Relaxed point defects in InTaO4 (P2/c)

Each is one defect in a periodic cell, named by the atoms that it adds and removes. Nearby atoms may have rearranged, and its site needn't be the most stable one. Unless it was free, the lattice is the bulk crystal's, which may come from another functional.

One interstitial C atom (CIn16O64Ta16, charge +3, atomic moments summing to 0.8 μB), loosely relaxed in r2SCAN:
97
Lattice="9.6849 -5.7991 0.0099 -9.6849 -5.7991 -0.0099 0.2475 -5.7991 -10.3331" pbc="T T T"
O -3.206 -15.076 -10.021
O 1.626 -15.113 -9.966
O -3.259 -9.285 -10
O 1.603 -9.289 -10.031
O 1.393 -12.26 -9.873
O -3.428 -12.274 -9.818
O 6.208 -12.277 -9.809
O 1.378 -6.455 -9.805
In 0.151 -16.383 -9.119
Ta -2.167 -13.475 -9.089
Ta 2.654 -13.424 -9.126
In 0.183 -10.541 -9.055
In 5.065 -10.527 -9.055
Ta -2.258 -7.7 -9.063
Ta 2.624 -7.697 -9.071
In -4.657 -10.582 -9.029
O -5.789 -12.339 -8.289
O -0.98 -12.251 -8.273
O 3.85 -12.267 -8.258
O -0.99 -6.462 -8.313
O -1.097 -15.082 -8.084
O 3.639 -9.293 -8.082
O -6.042 -9.24 -8.079
O -1.211 -9.267 -8.045
O 1.475 -13.861 -7.47
O 6.472 -8.162 -7.461
O -3.309 -8.104 -7.422
O 1.549 -8.112 -7.431
O 6.218 -10.889 -7.266
O -3.608 -10.917 -7.198
O 1.313 -10.909 -7.249
O 1.641 -5.366 -7.052
In -0.015 -7.017 -6.55
Ta -2.337 -9.726 -6.46
Ta 2.563 -9.723 -6.487
Ta 7.475 -9.717 -6.472
Ta -7.128 -9.282 -6.457
In 5.065 -6.963 -6.523
In -4.642 -6.751 -6.494
In 0.077 -12.562 -6.441
C 2.233 -5.575 -5.843
O 3.573 -5.309 -5.758
O -0.916 -5.143 -5.754
O -1.094 -10.906 -5.66
O 3.807 -10.894 -5.668
O -1.291 -8.179 -5.465
O 3.626 -8.134 -5.494
O 8.437 -8.115 -5.481
O -6.05 -8.046 -5.463
O 1.568 -6.326 -4.957
O 6.37 -9.306 -4.868
O 1.459 -9.205 -4.867
O -8.277 -9.132 -4.85
O -3.423 -9.28 -4.846
O 1.285 -12.222 -4.669
O -3.538 -6.476 -4.69
O 6.058 -6.486 -4.679
In -4.751 -10.576 -3.856
In 4.995 -10.595 -3.893
In 0.061 -10.527 -3.889
Ta -2.349 -7.692 -3.859
Ta 7.325 -7.669 -3.878
In 0.02 -4.668 -3.888
Ta 2.662 -7.874 -3.804
Ta -7.223 -7.6 -3.786
O -1.017 -6.493 -3.205
O -1.114 -12.275 -3.121
O 3.74 -6.485 -3.125
O -5.931 -6.445 -3.075
O -6.209 -9.293 -2.976
O -1.333 -9.275 -2.921
O 3.57 -9.317 -2.899
O -1.348 -3.446 -2.9
O -3.418 -8.085 -2.256
O 1.424 -8.107 -2.303
O 6.238 -8.104 -2.271
O 1.209 -5.093 -2.162
O 1.418 -2.262 -2.221
O 1.196 -10.899 -2.084
O -3.625 -5.122 -2.081
O 6.041 -5.104 -2.069
Ta -2.407 -9.696 -1.31
In -4.81 -6.816 -1.271
In 0.015 -6.793 -1.343
In 4.888 -6.804 -1.292
Ta -2.42 -3.898 -1.289
Ta 2.44 -3.921 -1.304
In -0.028 -1.029 -1.294
Ta 2.404 -9.738 -1.244
O -1.183 -10.924 -0.558
O -6.019 -5.102 -0.505
O -1.163 -5.099 -0.541
O 3.673 -5.111 -0.519
O -1.341 -8.11 -0.356
O 3.433 -8.076 -0.377
O -1.404 -2.31 -0.322
O 3.456 -2.314 -0.35

One interstitial Ag atom (AgIn16O64Ta16, charge +1), loosely relaxed in r2SCAN:
97
Lattice="9.6849 -5.7991 0.0099 -9.6849 -5.7991 -0.0099 0.2475 -5.7991 -10.3331" pbc="T T T"
O -3.217 -15.098 -10.006
O 1.634 -15.099 -10.004
O -3.216 -9.28 -9.986
O 1.617 -9.31 -9.99
O -3.421 -12.29 -9.785
O 1.425 -12.296 -9.818
O 6.248 -12.263 -9.831
O 1.388 -6.508 -9.83
In 0.234 -16.366 -9.051
Ta -2.19 -13.539 -9.073
Ta 2.675 -13.496 -9.06
In -4.64 -10.558 -9.063
Ta 2.609 -7.713 -9.051
Ta -2.181 -7.647 -9.08
In 0.226 -10.587 -9.004
In 5.049 -10.558 -9.021
O -0.897 -12.364 -8.255
O -5.842 -12.275 -8.302
O 3.884 -12.29 -8.251
O -0.949 -6.471 -8.267
O -1.196 -15.116 -8.066
O -6.01 -9.286 -8.075
O -1.185 -9.258 -8.111
O 3.665 -9.274 -8.039
O 1.589 -13.964 -7.458
O 6.348 -8.154 -7.43
O 1.553 -8.123 -7.412
O -3.259 -8.006 -7.43
O 1.391 -10.949 -7.247
O 6.176 -10.93 -7.226
O -3.609 -10.714 -7.218
O 1.355 -5.117 -7.244
Ta -7.092 -9.722 -6.468
Ta -2.265 -9.5 -6.466
In 4.814 -6.877 -6.482
In 0.185 -6.815 -6.462
In 0.363 -12.691 -6.432
Ta 7.431 -9.772 -6.444
Ta 2.573 -9.712 -6.429
In -4.711 -6.812 -6.439
Ag -2.241 -12.179 -6.225
O -5.887 -10.938 -5.658
O -0.842 -10.605 -5.72
O -1.021 -5.144 -5.661
O 3.809 -10.909 -5.645
O -6.09 -8.116 -5.492
O -1.29 -7.986 -5.485
O 8.548 -8.221 -5.414
O 3.572 -8.141 -5.444
O -8.181 -9.29 -4.858
O -3.338 -9.284 -4.808
O 1.499 -9.284 -4.821
O 6.365 -9.327 -4.823
O 1.299 -12.281 -4.606
O -3.588 -6.484 -4.63
O 1.275 -6.489 -4.641
O 5.97 -6.622 -4.519
In -4.758 -10.58 -3.87
Ta -7.148 -7.714 -3.851
In 0.105 -4.765 -3.868
In 4.926 -10.574 -3.84
In 0.111 -10.548 -3.837
Ta 7.34 -7.792 -3.778
Ta -2.343 -7.659 -3.828
Ta 2.49 -7.691 -3.834
O -1.119 -12.294 -3.135
O -5.928 -6.505 -3.074
O -1.097 -6.47 -3.056
O 3.706 -6.48 -3.045
O -6.153 -9.304 -2.903
O -1.316 -9.278 -2.902
O 3.531 -9.294 -2.891
O -1.312 -3.521 -2.863
O -3.413 -8.106 -2.222
O 1.414 -8.135 -2.236
O 6.267 -8.147 -2.192
O 1.427 -2.33 -2.248
O 1.216 -10.932 -2.056
O 1.209 -5.119 -2.061
O 6.054 -5.119 -2.065
O -3.629 -5.127 -2.047
Ta -2.391 -9.726 -1.302
Ta 2.455 -9.727 -1.283
In -4.816 -6.846 -1.262
In 0.042 -6.83 -1.271
In 4.867 -6.824 -1.281
Ta 2.448 -3.927 -1.276
In 0.028 -1.038 -1.312
Ta -2.393 -3.952 -1.235
O -1.149 -10.918 -0.519
O -5.993 -5.131 -0.516
O -1.153 -5.139 -0.457
O 3.684 -5.118 -0.486
O -1.358 -8.127 -0.326
O 3.494 -8.133 -0.326
O -1.368 -2.305 -0.346
O 3.468 -2.33 -0.311

One interstitial Ag atom (AgIn16O64Ta16, charge +3, atomic moments summing to 1.8 μB), loosely relaxed in r2SCAN:
97
Lattice="9.6849 -5.7991 0.0099 -9.6849 -5.7991 -0.0099 0.2475 -5.7991 -10.3331" pbc="T T T"
O -3.219 -15.101 -9.969
O 1.605 -15.063 -9.986
O -3.254 -9.272 -9.987
O 1.613 -9.265 -10.01
O -3.433 -12.252 -9.886
O 1.39 -12.265 -9.821
O 6.253 -12.28 -9.811
O 1.41 -6.474 -9.816
Ta -2.209 -13.438 -9.099
In -4.662 -10.582 -9.056
In 0.23 -10.566 -9.07
In 0.253 -16.38 -9.036
Ta 2.637 -13.449 -9.04
In 5.046 -10.567 -9.012
Ta 2.639 -7.688 -9.041
Ta -2.201 -7.639 -8.994
O -5.818 -12.274 -8.275
O -0.978 -12.279 -8.273
O 3.886 -12.265 -8.261
O -0.976 -6.452 -8.208
O -1.155 -15.071 -8.104
O -6.015 -9.265 -8.106
O -1.189 -9.301 -8.122
O 3.662 -9.266 -8.072
O 1.572 -13.888 -7.43
O -3.263 -8.105 -7.411
O 1.561 -8.092 -7.414
O 6.395 -8.092 -7.432
O -3.503 -10.936 -7.279
O 1.316 -10.894 -7.253
O 6.21 -10.9 -7.194
O 1.315 -5.091 -7.205
Ta 7.426 -9.599 -6.579
In 0.169 -12.631 -6.472
Ta -2.237 -9.762 -6.53
Ta -7.074 -9.689 -6.514
Ta 2.541 -9.689 -6.489
In -4.694 -6.84 -6.485
In 4.951 -6.821 -6.463
In 0.16 -6.832 -6.433
O -5.883 -10.908 -5.688
O -1.03 -10.929 -5.674
O 3.779 -10.943 -5.742
O -1.013 -5.025 -5.601
O -1.24 -8.152 -5.517
O -6.052 -8.117 -5.495
O 3.623 -8.143 -5.451
O 8.382 -8.087 -5.492
O -3.346 -9.377 -4.869
O -8.17 -9.205 -4.921
O 1.514 -9.288 -4.833
O 6.275 -9.326 -4.805
O 1.29 -12.28 -4.675
O 1.3 -6.472 -4.673
O 6.099 -6.488 -4.668
O -3.614 -6.633 -4.602
In -4.798 -10.589 -3.87
In 0.141 -10.589 -3.888
In 4.625 -10.515 -3.907
Ta -2.328 -7.986 -3.879
Ta -7.167 -7.687 -3.902
Ta 2.51 -7.687 -3.858
Ta 7.357 -7.6 -3.869
Ag -2.329 -5.127 -3.879
In 0.404 -4.719 -3.843
O -1.042 -6.632 -3.158
O -1.068 -12.288 -3.082
O -5.956 -6.47 -3.089
O 3.738 -6.48 -3.076
O -1.311 -9.378 -2.89
O -6.169 -9.286 -2.924
O -1.246 -3.529 -2.945
O 3.515 -9.203 -2.836
O 1.395 -8.116 -2.264
O 1.406 -2.342 -2.297
O -3.415 -8.15 -2.241
O 6.333 -8.087 -2.247
O -3.644 -5.024 -2.158
O 1.227 -10.907 -2.069
O 6.058 -5.13 -2.073
O 1.25 -5.142 -2.007
In -4.819 -6.831 -1.327
In 0.038 -6.839 -1.273
In 4.859 -6.832 -1.278
Ta 2.487 -3.889 -1.259
In 0.079 -1.021 -1.285
Ta -2.419 -9.762 -1.228
Ta 2.417 -9.688 -1.244
Ta -2.397 -3.799 -1.17
O -5.972 -5.09 -0.553
O -1.182 -5.1 -0.554
O -1.154 -10.936 -0.478
O 3.712 -5.094 -0.495
O -1.393 -8.104 -0.347
O 3.456 -8.088 -0.318
O -1.366 -2.293 -0.317
O 3.468 -2.292 -0.334

One interstitial Ag atom (AgIn16O64Ta16, charge -1), loosely relaxed in r2SCAN:
97
Lattice="9.6849 -5.7991 0.0099 -9.6849 -5.7991 -0.0099 0.2475 -5.7991 -10.3331" pbc="T T T"
O -3.216 -15.074 -10.023
O 1.588 -15.079 -10.01
O 1.647 -9.273 -10.03
O -3.274 -9.219 -9.972
O -3.427 -12.257 -9.861
O 1.386 -6.498 -9.887
O 1.391 -12.264 -9.831
O 6.216 -12.256 -9.808
In 0.215 -16.404 -9.062
Ta -2.18 -13.462 -9.112
Ta 2.633 -13.463 -9.066
In -4.62 -10.581 -9.076
In 0.214 -10.523 -9.07
In 5.043 -10.515 -9.061
Ta 2.628 -7.657 -9.07
Ta -2.272 -7.631 -8.948
O -5.815 -12.283 -8.263
O -0.943 -12.282 -8.294
O 3.863 -12.263 -8.283
O -0.976 -6.467 -8.229
O -1.163 -15.059 -8.149
O -6.001 -9.27 -8.141
O -1.211 -9.302 -8.077
O 3.647 -9.26 -8.076
O 1.538 -8.087 -7.454
O 6.404 -8.091 -7.513
O 1.584 -13.899 -7.449
O -3.324 -8.137 -7.369
O -3.506 -10.955 -7.278
O 1.336 -10.891 -7.27
O 6.161 -10.908 -7.291
O 1.379 -5.105 -7.271
Ta 7.421 -9.68 -6.553
In 0.176 -12.65 -6.487
Ta -2.258 -9.771 -6.495
Ta -7.037 -9.713 -6.533
Ta 2.551 -9.675 -6.486
In -4.684 -6.774 -6.483
In 5.025 -6.884 -6.448
In 0.15 -6.831 -6.436
O -1.064 -5.13 -5.883
O -5.846 -10.924 -5.717
O -0.996 -10.943 -5.747
O 3.777 -10.893 -5.699
O -1.262 -8.167 -5.54
O 8.465 -8.151 -5.498
O -6.007 -8.102 -5.548
O 3.559 -8.102 -5.491
O 6.212 -9.22 -5.003
O -3.349 -9.389 -4.864
O 1.453 -9.259 -4.873
O -8.081 -9.204 -4.943
O 1.319 -12.285 -4.69
O 1.304 -6.445 -4.681
O -3.57 -6.52 -4.648
O 6.128 -6.532 -4.647
In -4.735 -10.654 -3.891
In 0.104 -10.571 -3.922
In 4.841 -10.479 -3.893
Ta -2.373 -7.863 -3.914
Ta -7.086 -7.659 -3.931
Ta 2.479 -7.679 -3.868
In 0.321 -4.586 -3.887
Ta 7.42 -7.737 -3.849
Ag -2.107 -4.923 -3.523
O -1.171 -12.127 -3.229
O -1.013 -6.857 -3.121
O 3.729 -6.505 -3.085
O -5.884 -6.442 -3.137
O -6.101 -9.307 -2.975
O -1.374 -9.415 -2.937
O 3.461 -9.285 -2.912
O -0.969 -2.797 -2.385
O -3.449 -8.139 -2.27
O 1.406 -8.109 -2.26
O 6.227 -8.099 -2.265
O 1.601 -2.243 -2.276
O 1.183 -10.919 -2.088
O 1.305 -5.11 -2.027
O 6.023 -5.13 -2.041
O -3.741 -4.99 -1.987
In -0.041 -1.099 -1.382
Ta -2.399 -9.743 -1.302
Ta 2.397 -9.72 -1.287
In -4.792 -6.783 -1.322
In 0.038 -6.788 -1.304
In 4.855 -6.834 -1.274
Ta 2.514 -3.856 -1.312
Ta -2.333 -3.728 -1.209
O -1.17 -10.945 -0.518
O -6.057 -5.117 -0.505
O -1.17 -5.092 -0.532
O 3.714 -5.086 -0.515
O -1.37 -8.111 -0.383
O 3.437 -8.101 -0.349
O 3.525 -2.287 -0.306
O -1.372 -2.295 -0.095

One interstitial Ag atom (AgIn16O64Ta16, charge -3), loosely relaxed in r2SCAN:
97
Lattice="9.6849 -5.7991 0.0099 -9.6849 -5.7991 -0.0099 0.2475 -5.7991 -10.3331" pbc="T T T"
O -3.178 -15.094 -10.049
O 1.599 -15.095 -9.999
O 1.651 -9.257 -10.017
O -3.273 -9.232 -9.976
O -3.418 -12.279 -9.857
O 1.393 -6.511 -9.887
O 1.391 -12.283 -9.811
O 6.22 -12.266 -9.787
In 0.214 -16.404 -9.051
Ta -2.132 -13.461 -9.149
Ta 2.646 -13.474 -9.066
In -4.603 -10.62 -9.066
In 0.215 -10.507 -9.073
In 5.071 -10.482 -9.035
Ta -2.252 -7.653 -8.96
Ta 2.624 -7.645 -9.019
O -0.926 -12.266 -8.309
O 3.871 -12.262 -8.29
O -0.952 -6.49 -8.266
O -5.808 -12.29 -8.214
O -5.968 -9.269 -8.15
O -1.133 -15.029 -8.14
O -1.214 -9.309 -8.067
O 3.626 -9.263 -8.061
O 6.391 -8.112 -7.66
O 1.603 -13.904 -7.454
O 1.498 -8.093 -7.456
O -3.302 -8.137 -7.365
O -3.491 -10.973 -7.267
O 1.334 -10.888 -7.274
O 6.129 -10.862 -7.265
O 1.396 -5.114 -7.276
In 0.196 -12.643 -6.501
Ta -2.266 -9.774 -6.472
Ta -7.008 -9.725 -6.533
Ta 7.389 -9.582 -6.534
In -4.661 -6.749 -6.492
Ta 2.547 -9.68 -6.447
In 5.084 -6.955 -6.38
In 0.13 -6.803 -6.426
O -1.16 -5.17 -6.019
O -0.982 -10.938 -5.753
O -5.834 -10.936 -5.703
O 3.785 -10.875 -5.679
O -5.964 -8.088 -5.556
O -1.232 -13.872 -5.54
O -1.235 -8.175 -5.501
O 3.439 -8.064 -5.517
O 5.969 -8.744 -5.31
O -8.016 -9.182 -4.983
O -3.347 -9.404 -4.864
O 1.439 -9.314 -4.837
O 1.347 -12.287 -4.703
O -3.583 -6.645 -4.67
O 1.265 -6.521 -4.666
O 6.182 -6.378 -4.587
In -4.749 -10.627 -3.865
In 0.096 -10.619 -3.906
In 4.961 -10.385 -3.879
Ta -2.365 -7.864 -3.894
Ta -7.052 -7.652 -3.949
Ta 2.456 -7.698 -3.851
Ta 7.346 -7.743 -3.862
Ag -2.155 -4.749 -3.907
In 0.391 -4.548 -3.773
O -1.141 -12.165 -3.201
O 3.716 -6.511 -3.08
O -5.873 -6.432 -3.134
O -1.205 -6.738 -2.991
O -1.337 -9.407 -2.932
O -6.082 -9.281 -2.949
O 3.448 -9.318 -2.902
O -1.106 -2.823 -2.39
O -3.48 -8.23 -2.272
O 6.13 -8.125 -2.276
O 1.564 -2.302 -2.313
O 1.37 -8.143 -2.247
O 1.193 -10.961 -2.071
O 6.041 -5.167 -2.029
O 1.424 -5.185 -1.9
O -3.673 -5.119 -1.843
In -0.054 -1.151 -1.386
Ta -2.38 -9.777 -1.313
Ta 2.401 -9.752 -1.288
In -4.784 -6.833 -1.327
In 0.037 -6.774 -1.311
In 4.843 -6.824 -1.254
Ta -2.4 -3.789 -1.255
Ta 2.541 -3.84 -1.269
O -1.152 -10.974 -0.514
O -6.063 -5.14 -0.483
O -1.142 -5.067 -0.537
O 3.773 -5.059 -0.486
O -1.333 -8.145 -0.412
O 3.433 -8.111 -0.36
O 3.537 -2.281 -0.263
O -1.367 -2.327 -0.101

One interstitial Ag atom (AgIn16O64Ta16, charge -2, atomic moments summing to 0.8 μB), loosely relaxed in r2SCAN:
97
Lattice="9.6849 -5.7991 0.0099 -9.6849 -5.7991 -0.0099 0.2475 -5.7991 -10.3331" pbc="T T T"
O -3.214 -15.069 -10.032
O 1.582 -15.079 -10.005
O 1.648 -9.257 -10.031
O -3.286 -9.22 -9.988
O -3.422 -12.25 -9.865
O 1.398 -6.492 -9.876
O 1.387 -12.262 -9.821
O 6.219 -12.253 -9.799
In 0.21 -16.405 -9.054
Ta -2.177 -13.46 -9.122
Ta 2.634 -13.458 -9.064
In -4.608 -10.586 -9.076
In 0.203 -10.512 -9.083
In 5.054 -10.503 -9.052
Ta 2.633 -7.653 -9.05
Ta -2.276 -7.65 -8.96
O -0.947 -12.279 -8.297
O 3.861 -12.259 -8.281
O -0.969 -6.484 -8.251
O -5.809 -12.281 -8.245
O -5.99 -9.263 -8.155
O -1.169 -15.054 -8.148
O -1.215 -9.31 -8.065
O 3.64 -9.262 -8.069
O 1.581 -13.9 -7.454
O 6.387 -8.095 -7.549
O -3.318 -8.141 -7.365
O 1.529 -8.09 -7.449
O -3.506 -10.958 -7.272
O 1.328 -10.892 -7.277
O 6.145 -10.894 -7.294
O 1.376 -5.103 -7.268
In 0.173 -12.651 -6.491
Ta -2.265 -9.773 -6.483
Ta -7.018 -9.717 -6.548
Ta 2.545 -9.684 -6.475
Ta 7.413 -9.658 -6.542
In -4.665 -6.761 -6.486
In 5.041 -6.915 -6.417
In 0.132 -6.831 -6.438
O -1.13 -5.177 -5.946
O -5.847 -10.93 -5.715
O -0.999 -10.949 -5.747
O 3.774 -10.896 -5.686
O -5.979 -8.094 -5.561
O -1.258 -8.173 -5.522
O 3.535 -8.109 -5.493
O 8.445 -8.138 -5.513
O 6.128 -9.156 -5.061
O -8.045 -9.195 -4.972
O -3.354 -9.384 -4.86
O 1.449 -9.29 -4.861
O 1.324 -12.294 -4.699
O -3.562 -6.512 -4.651
O 1.299 -6.486 -4.692
O 6.134 -6.508 -4.641
In -4.726 -10.664 -3.892
In 0.094 -10.592 -3.914
In 4.866 -10.475 -3.881
Ta -2.377 -7.848 -3.903
Ta -7.071 -7.664 -3.948
Ta 2.477 -7.697 -3.858
Ta 7.421 -7.763 -3.824
In 0.388 -4.593 -3.844
Ag -2.057 -4.846 -3.653
O -1.164 -12.119 -3.209
O -1.064 -6.838 -3.07
O 3.715 -6.503 -3.087
O -5.886 -6.441 -3.141
O -6.089 -9.309 -2.977
O -1.37 -9.404 -2.936
O 3.463 -9.296 -2.906
O -0.999 -2.749 -2.351
O -3.462 -8.158 -2.271
O 1.392 -8.118 -2.257
O 6.182 -8.085 -2.258
O 1.596 -2.271 -2.304
O 1.193 -10.925 -2.085
O 1.368 -5.147 -1.966
O 6.025 -5.132 -2.037
O -3.734 -5.028 -2.002
In -0.038 -1.105 -1.374
Ta -2.394 -9.748 -1.306
Ta 2.393 -9.722 -1.278
In -4.781 -6.779 -1.33
In 0.035 -6.782 -1.298
In 4.846 -6.824 -1.263
Ta 2.535 -3.841 -1.299
Ta -2.339 -3.726 -1.253
O -1.166 -10.939 -0.509
O -6.063 -5.119 -0.497
O -1.162 -5.087 -0.548
O 3.74 -5.072 -0.499
O -1.364 -8.116 -0.385
O 3.422 -8.092 -0.354
O -6.149 -8.073 -0.304
O -1.364 -2.318 -0.082

One interstitial Ag atom (AgIn16O64Ta16, atomic moments summing to 0.8 μB), loosely relaxed in r2SCAN:
97
Lattice="9.6849 -5.7991 0.0099 -9.6849 -5.7991 -0.0099 0.2475 -5.7991 -10.3331" pbc="T T T"
O -3.228 -15.067 -10.002
O 1.605 -15.06 -10.013
O -3.256 -9.213 -9.982
O 1.615 -9.243 -10.018
O -3.43 -12.247 -9.867
O 1.395 -6.47 -9.86
O 1.396 -12.257 -9.815
O 6.242 -12.24 -9.8
In 0.223 -16.359 -9.053
Ta -2.201 -13.455 -9.087
Ta 2.651 -13.452 -9.061
In -4.623 -10.56 -9.075
In 0.217 -10.543 -9.083
In 5.06 -10.514 -9.016
Ta -2.219 -7.628 -9.008
Ta 2.626 -7.648 -9.047
O -5.818 -12.252 -8.274
O -0.958 -12.268 -8.291
O 3.88 -12.249 -8.28
O -0.95 -6.465 -8.254
O -1.167 -15.04 -8.122
O -1.19 -9.289 -8.122
O -5.985 -9.24 -8.131
O 3.646 -9.245 -8.079
O 1.583 -13.882 -7.456
O 6.392 -8.075 -7.467
O -3.281 -8.105 -7.42
O 1.552 -8.073 -7.428
O -3.5 -10.926 -7.289
O 1.329 -10.881 -7.267
O 1.382 -5.093 -7.28
O 6.172 -10.873 -7.223
In 0.172 -12.634 -6.487
Ta -7.052 -9.69 -6.539
Ta -2.243 -9.743 -6.522
Ta 2.553 -9.677 -6.482
Ta 7.441 -9.641 -6.513
In -4.676 -6.801 -6.498
In 4.985 -6.831 -6.469
In 0.159 -6.807 -6.438
O -1.008 -5.076 -5.851
O -5.861 -10.9 -5.709
O -1.011 -10.924 -5.72
O 3.782 -10.908 -5.716
O -1.265 -8.143 -5.555
O -6.023 -8.088 -5.524
O 3.618 -8.127 -5.478
O 8.425 -8.082 -5.482
O -8.115 -9.17 -4.976
O -3.346 -9.391 -4.887
O 1.48 -9.271 -4.86
O 6.318 -9.258 -4.843
O 1.304 -12.264 -4.688
O 1.349 -6.473 -4.706
O 6.096 -6.465 -4.668
O -3.642 -6.606 -4.638
In -4.779 -10.593 -3.881
In 0.117 -10.574 -3.907
In 4.82 -10.52 -3.915
Ta -2.364 -7.9 -3.91
Ta -7.125 -7.658 -3.93
Ta 2.515 -7.69 -3.865
Ta 7.348 -7.624 -3.86
In 0.414 -4.634 -3.845
Ag -2.084 -5.194 -3.664
O -1.1 -12.219 -3.12
O -0.937 -6.947 -3.104
O 3.736 -6.481 -3.083
O -5.935 -6.449 -3.102
O -1.399 -9.463 -2.943
O -6.152 -9.275 -2.948
O 3.504 -9.285 -2.902
O -1.246 -3.222 -2.746
O -3.437 -8.132 -2.256
O 1.441 -8.119 -2.258
O 6.225 -8.053 -2.259
O 1.449 -2.312 -2.311
O 1.206 -10.911 -2.081
O 6.018 -5.111 -2.053
O 1.322 -5.155 -1.963
O -3.727 -4.992 -2.03
Ta -2.407 -9.739 -1.277
Ta 2.425 -9.705 -1.286
In -4.805 -6.797 -1.318
In 0.056 -6.83 -1.272
In 4.847 -6.797 -1.263
Ta 2.498 -3.857 -1.27
In 0.025 -1.051 -1.334
Ta -2.412 -3.788 -1.233
O -1.182 -5.082 -0.561
O -1.163 -10.927 -0.503
O -6.022 -5.103 -0.511
O 3.722 -5.061 -0.482
O -1.378 -8.115 -0.354
O 3.46 -8.092 -0.342
O -1.381 -2.26 -0.28
O 3.487 -2.265 -0.315

One interstitial Ag atom (AgIn16O64Ta16, charge +2, atomic moments summing to 0.9 μB), loosely relaxed in r2SCAN:
97
Lattice="9.6849 -5.7991 0.0099 -9.6849 -5.7991 -0.0099 0.2475 -5.7991 -10.3331" pbc="T T T"
O -3.226 -15.092 -9.98
O 1.591 -15.044 -9.987
O -3.253 -9.263 -9.96
O 1.612 -9.271 -10.012
O -3.452 -12.264 -9.851
O 1.394 -12.254 -9.823
O 6.247 -12.273 -9.811
O 1.403 -6.486 -9.824
Ta -2.208 -13.446 -9.08
In 0.219 -10.559 -9.07
In 0.248 -16.376 -9.042
Ta 2.638 -13.443 -9.04
In -4.658 -10.579 -9.049
In 5.058 -10.559 -9.01
Ta 2.638 -7.686 -9.042
Ta -2.202 -7.647 -9.011
O -5.812 -12.286 -8.267
O -0.971 -12.272 -8.272
O 3.883 -12.255 -8.258
O -0.957 -6.464 -8.244
O -1.157 -15.061 -8.13
O -1.183 -9.293 -8.112
O 3.664 -9.271 -8.07
O -6 -9.246 -8.105
O 1.575 -13.887 -7.428
O -3.261 -8.1 -7.409
O 1.563 -8.101 -7.418
O 6.415 -8.098 -7.428
O -3.5 -10.93 -7.27
O 1.325 -10.894 -7.253
O 1.388 -5.108 -7.262
O 6.226 -10.907 -7.201
Ta 7.479 -9.645 -6.555
In 0.168 -12.627 -6.474
Ta -7.061 -9.694 -6.517
Ta -2.241 -9.747 -6.521
Ta 2.553 -9.693 -6.479
In -4.687 -6.829 -6.483
In 0.172 -6.824 -6.458
In 4.974 -6.841 -6.462
O -0.894 -5.007 -5.755
O -5.864 -10.909 -5.695
O -1.023 -10.921 -5.679
O 3.792 -10.931 -5.714
O -6.047 -8.108 -5.494
O -1.241 -8.134 -5.52
O 3.616 -8.136 -5.454
O 8.401 -8.091 -5.487
O -3.335 -9.375 -4.862
O -8.154 -9.225 -4.919
O 1.508 -9.292 -4.834
O 6.282 -9.313 -4.826
O 1.289 -12.286 -4.673
O 1.31 -6.476 -4.685
O 6.107 -6.489 -4.663
O -3.625 -6.637 -4.604
In -4.788 -10.59 -3.874
In 0.132 -10.592 -3.885
In 4.669 -10.524 -3.868
Ta -2.324 -7.949 -3.88
Ta -7.163 -7.692 -3.902
Ta 2.507 -7.69 -3.857
Ta 7.356 -7.624 -3.87
Ag -2.333 -5.127 -3.876
In 0.356 -4.731 -3.883
O -1.024 -6.636 -3.158
O -1.076 -12.292 -3.087
O -5.965 -6.474 -3.079
O 3.74 -6.485 -3.077
O -1.32 -9.377 -2.898
O -6.162 -9.289 -2.923
O -1.257 -3.521 -2.927
O 3.499 -9.221 -2.837
O 1.391 -8.106 -2.264
O 6.313 -8.09 -2.251
O 1.414 -2.335 -2.293
O -3.411 -8.131 -2.239
O 1.207 -10.907 -2.063
O 6.051 -5.12 -2.069
O 1.237 -5.13 -2.036
O -3.766 -5.004 -2.001
In -4.828 -6.824 -1.304
In 0.031 -6.828 -1.274
In 4.86 -6.827 -1.276
Ta 2.476 -3.895 -1.269
In 0.054 -1.04 -1.286
Ta -2.416 -9.746 -1.237
Ta 2.405 -9.693 -1.241
Ta -2.451 -3.845 -1.192
O -1.156 -10.929 -0.489
O -6.047 -5.109 -0.496
O -1.198 -5.108 -0.546
O 3.702 -5.094 -0.494
O -1.394 -8.1 -0.348
O 3.453 -8.088 -0.319
O -1.387 -2.299 -0.321
O 3.466 -2.301 -0.331
